Relaxed crystal structures

Tl2Mn2O7 (Fd-3m), relaxed in r2SCAN+U:
{"group": "Fd-3m", "origin": 2, "cell": {"a": 9.92}, "sites": [["Tl", "16d", 0.5, 0.5, 0.5], ["Mn", "16c", 0, 0, 0], ["O", "48f", 0.3253, 0.125, 0.125], ["O", "8b", 0.375, 0.375, 0.375]]}

BiMnO3 (C2/c), relaxed in HSE06:
{"group": "C2/c", "cell": {"a": 9.601, "b": 5.659, "c": 9.904, "beta": 111.55}, "sites": [["Bi", "8f", 0.1389, 0.2164, 0.1245], ["Mn", "4e", 0, 0.2026, 0.75], ["Mn", "4d", 0.25, 0.25, 0.5], ["O", "8f", 0.1027, 0.1646, 0.5788], ["O", "8f", 0.1438, 0.5821, 0.3683], ["O", "8f", 0.3523, 0.5526, 0.1655]]}

AcMnO3 (Imma), relaxed in r2SCAN+U:
{"group": "Imma", "cell": {"a": 5.615, "b": 7.936, "c": 5.656}, "sites": [["Mn", "4a", 0, 0, 0], ["Ac", "4e", 0, 0.25, 0.4985], ["O", "4e", 0, 0.25, 0.9561], ["O", "8g", 0.25, 0.0229, 0.25]]}

SmMnO3 (R-3), relaxed in r2SCAN+U:
{"group": "R-3", "cell": {"a": 5.539, "c": 13.041}, "sites": [["Sm", "6c", 0, 0, 0.2464], ["Mn", "3a", 0, 0, 0], ["Mn", "3b", 0, 0, 0.5], ["O", "18f", 0.0113, 0.4218, 0.7502]]}
